Relaxed surfaces of IrO2 (Pa-3)

Miller indices refer to the conventional cell with roughly a = 4.9 Å. A slab's termination, or an adsorbate's site, needn't be the most stable one. Unless it was free, the lattice is the bulk crystal's, which may come from another functional.

A (111) slab (16 Ir and 32 O atoms, net moment 4.8 μB), relaxed in r2SCAN:
48
Lattice="6.907 0 0 3.4535 5.9816 0 0 0 24.7498" pbc="T T F"
O 4.401 0.556 7.204
O 1.734 1.892 7.204
O 4.225 3.534 7.204
O 0 0 7.955
Ir 3.454 1.994 8.11
O 6.907 3.988 8.076
Ir 6.998 1.98 8.189
Ir 5.123 4.912 8.189
Ir 8.6 5.071 8.189
O 2.724 0.383 9.13
O 5.214 2.167 9.13
O 2.423 3.431 9.13
O 7.607 1.6 10.008
O 4.49 4.575 10.008
O 8.625 5.788 10.008
O 6.907 3.988 10.79
Ir 0 0 10.974
Ir 3.426 0.005 10.956
Ir 1.745 3.012 10.956
Ir 5.19 2.964 10.956
O 3.454 1.994 11.097
O 1.72 0.207 11.963
O 5.868 1.386 11.963
O 2.773 4.388 11.963
O 7.946 2.601 12.787
O 5.187 3.781 12.787
O 7.588 5.581 12.787
O 3.454 1.994 13.653
Ir 1.717 1.024 13.793
Ir 5.162 0.975 13.793
Ir 3.481 3.983 13.793
Ir 6.907 3.988 13.776
O 0 0 13.96
O 6.207 2.387 14.742
O 8.643 4.182 14.742
O 5.871 5.394 14.742
O 4.484 0.556 15.62
O 1.693 1.82 15.62
O 4.183 3.605 15.62
Ir 3.454 1.994 16.64
Ir 6.816 2.008 16.561
Ir 8.667 4.899 16.561
Ir 5.238 5.057 16.561
O 0 0 16.674
O 6.907 3.988 16.795
O 2.682 0.454 17.546
O 5.173 2.096 17.546
O 2.506 3.432 17.546

A (111) slab with O added as an adsorbate (16 Ir and 33 O atoms, net moment 3 μB), relaxed in r2SCAN with the first 24 atoms held:
49
Lattice="6.907 0 0 3.4535 5.9816 0 0 0 24.7498" pbc="T T F"
O 4.401 0.556 5.954
O 1.734 1.892 5.954
O 4.225 3.534 5.954
O 0 0 6.705
O 6.907 3.988 6.826
Ir 3.454 1.994 6.86
Ir 6.998 1.98 6.939
Ir 5.123 4.912 6.939
Ir 8.6 5.071 6.939
O 2.724 0.383 7.88
O 5.214 2.167 7.88
O 2.423 3.431 7.88
O 7.607 1.6 8.758
O 4.49 4.575 8.758
O 8.625 5.788 8.758
O 6.907 3.988 9.54
Ir 0 0 9.724
Ir 3.426 0.005 9.706
Ir 1.745 3.012 9.706
Ir 5.19 2.964 9.706
O 3.454 1.994 9.847
O 1.72 0.207 10.713
O 5.868 1.386 10.713
O 2.773 4.388 10.713
O 7.946 2.606 11.543
O 5.183 3.786 11.538
O 7.584 5.581 11.537
O 3.452 1.988 12.4
Ir 1.721 1.008 12.54
Ir 5.163 0.974 12.537
Ir 3.479 3.982 12.548
Ir 6.896 4.006 12.528
O 3.453 5.978 12.7
O 6.209 2.39 13.483
O 8.637 4.171 13.494
O 5.847 5.394 13.525
O 4.48 0.541 14.351
O 1.687 1.79 14.365
O 4.17 3.581 14.386
Ir 6.803 1.981 15.297
Ir 8.652 4.882 15.304
Ir 3.445 1.971 15.378
O 10.321 5.98 15.378
O 6.899 3.959 15.518
Ir 5.207 5.006 15.453
O 2.78 0.464 16.331
O 5.165 2.013 16.28
O 2.455 3.379 16.263
O 4.722 4.46 17.063
